Relaxed crystal structures

Li4InSbO6 (C2), relaxed in r2SCAN:
{"group": "C2", "cell": {"a": 5.321, "b": 9.223, "c": 5.212, "beta": 109.87}, "sites": [["Li", "2a", 0, 0, 0], ["Li", "2a", 0, 0.3189, 0], ["Li", "2a", 0, 0.6411, 0], ["Li", "2b", 0, 0.1554, 0.5], ["In", "2b", 0, 0.8218, 0.5], ["Sb", "2b", 0, 0.4882, 0.5], ["O", "4c", 0.2311, 0.4875, 0.269], ["O", "4c", 0.2274, 0.6436, 0.7381], ["O", "4c", 0.2346, 0.3367, 0.7363]]}

Li4FeSbO6 (C2), relaxed in r2SCAN:
{"group": "C2", "cell": {"a": 5.17, "b": 8.913, "c": 5.148, "beta": 109.91}, "sites": [["Li", "2a", 0, 0, 0], ["Li", "2a", 0, 0.3189, 0], ["Li", "2a", 0, 0.6691, 0], ["Li", "2b", 0, 0.1612, 0.5], ["Fe", "2b", 0, 0.8297, 0.5], ["Sb", "2b", 0, 0.4948, 0.5], ["O", "4c", 0.2409, 0.4869, 0.2714], ["O", "4c", 0.2243, 0.6583, 0.735], ["O", "4c", 0.2497, 0.3396, 0.7324]]}

Sr2FeSbO6 (C2/m), relaxed in r2SCAN:
{"group": "I2/m", "cell": {"a": 5.633, "b": 5.599, "c": 7.9, "beta": 89.99}, "sites": [["Sr", "4i", 0.4976, 0, 0.2502], ["Fe", "2a", 0, 0, 0], ["Sb", "2c", 0.5, 0.5, 0], ["O", "4i", -0.05, 0, 0.2518], ["O", "8j", 0.2522, 0.2515, 0.0261]]}

Sr2FeSbO6 (C2/m), relaxed in HSE06:
{"group": "I2/m", "cell": {"a": 5.621, "b": 5.59, "c": 7.886, "beta": 89.98}, "sites": [["Sr", "4i", 0.4973, 0, 0.2501], ["Fe", "2a", 0, 0, 0], ["Sb", "2c", 0.5, 0.5, 0], ["O", "4i", -0.0508, 0, 0.2524], ["O", "8j", 0.2528, 0.2521, 0.0266]]}

Na2OsSbO6 (C2/m), relaxed in r2SCAN:
{"group": "I2/m", "cell": {"a": 5.423, "b": 5.463, "c": 7.589, "beta": 90.25}, "sites": [["Na", "4i", 0.4842, 0, 0.2505], ["Os", "2a", 0, 0, 0], ["Sb", "2c", 0.5, 0.5, 0], ["O", "4i", -0.0977, 0, 0.2483], ["O", "8j", 0.2488, 0.2487, 0.0531]]}

Sr2CuSbO6 (P-1), relaxed in r2SCAN:
{"group": "P-1", "cell": {"a": 5.542, "b": 5.542, "c": 5.569, "alpha": 60.35, "beta": 60.29, "gamma": 89.95}, "sites": [["Sr", "2i", 0.2509, 0.7517, 0.4996], ["Cu", "1a", 0, 0, 0], ["Sb", "1e", 0.5, 0.5, 0], ["O", "2i", 0.2032, 0.7018, 0.0197], ["O", "2i", 0.2627, 0.2404, 0.4982], ["O", "2i", 0.2883, 0.2124, 0.0009]]}

Ba2AgSbO6 (Fm-3m), relaxed in r2SCAN:
{"group": "Fm-3m", "cell": {"a": 8.293}, "sites": [["Ba", "8c", 0.25, 0.25, 0.25], ["Ag", "4a", 0, 0, 0], ["Sb", "4b", 0.5, 0.5, 0.5], ["O", "24e", 0.2599, 0, 0]]}

Ba2FeSbO6 (Fm-3m), relaxed in r2SCAN:
{"group": "Fm-3m", "cell": {"a": 8.108}, "sites": [["Ba", "8c", 0.25, 0.25, 0.25], ["Fe", "4a", 0, 0, 0], ["Sb", "4b", 0.5, 0.5, 0.5], ["O", "24e", 0.2526, 0, 0]]}

Ba2CoSbO6 (I4/mmm), relaxed in r2SCAN:
{"group": "I4/mmm", "cell": {"a": 5.845, "c": 7.839}, "sites": [["Ba", "4d", 0, 0.5, 0.25], ["Co", "2a", 0, 0, 0], ["Sb", "2b", 0, 0, 0.5], ["O", "4e", 0, 0, 0.2381], ["O", "8h", 0.2605, 0.2605, 0]]}

Ba2CuSbO6 (Fm-3m), relaxed in r2SCAN:
{"group": "Fm-3m", "cell": {"a": 8.078}, "sites": [["Ba", "8c", 0.25, 0.25, 0.25], ["Cu", "4a", 0, 0, 0], ["Sb", "4b", 0.5, 0.5, 0.5], ["O", "24e", 0.2524, 0, 0]]}

Sr2FeSbO6 (I4/m), relaxed in r2SCAN:
{"group": "I4/m", "cell": {"a": 5.576, "c": 8.008}, "sites": [["Sr", "4d", 0, 0.5, 0.25], ["Fe", "2a", 0, 0, 0], ["Sb", "2b", 0, 0, 0.5], ["O", "4e", 0, 0, 0.2523], ["O", "8h", 0.2876, 0.2155, 0]]}

SrRuSbO6 (P312), relaxed in r2SCAN:
{"group": "P312", "cell": {"a": 5.244, "c": 5.373}, "sites": [["Sr", "1a", 0, 0, 0], ["Ru", "1d", "1/3", "2/3", 0.5], ["Sb", "1f", "2/3", "1/3", 0.5], ["O", "6l", 0.3728, -0.0053, 0.2976]]}

Pb2FeSbO6 (R3), relaxed in r2SCAN:
{"group": "R3", "cell": {"a": 5.658, "c": 13.895}, "sites": [["Pb", "3a", 0, 0, 0.268], ["Pb", "3a", 0, 0, 0.7706], ["Fe", "3a", 0, 0, 0.0088], ["Sb", "3a", 0, 0, 0.5047], ["O", "9b", 0.2014, 0.3443, 0.0817], ["O", "9b", -0.1939, -0.3272, -0.0868]]}

Ba2FeSbO6 (Fm-3m), relaxed in HSE06:
{"group": "Fm-3m", "cell": {"a": 8.085}, "sites": [["Ba", "8c", 0.25, 0.25, 0.25], ["Fe", "4a", 0, 0, 0], ["Sb", "4b", 0.5, 0.5, 0.5], ["O", "24e", 0.2532, 0, 0]]}

Ba2FeSbO6 (R-3m), relaxed in r2SCAN:
{"group": "R-3m", "cell": {"a": 5.806, "c": 29.024}, "sites": [["Ba", "6c", 0, 0, 0.1292], ["Ba", "6c", 0, 0, 0.2868], ["Fe", "3a", 0, 0, 0], ["Fe", "3b", 0, 0, 0.5], ["Sb", "6c", 0, 0, 0.4087], ["O", "18h", 0.1667, 0.8333, 0.0398], ["O", "18h", 0.4863, 0.5137, 0.1211]]}
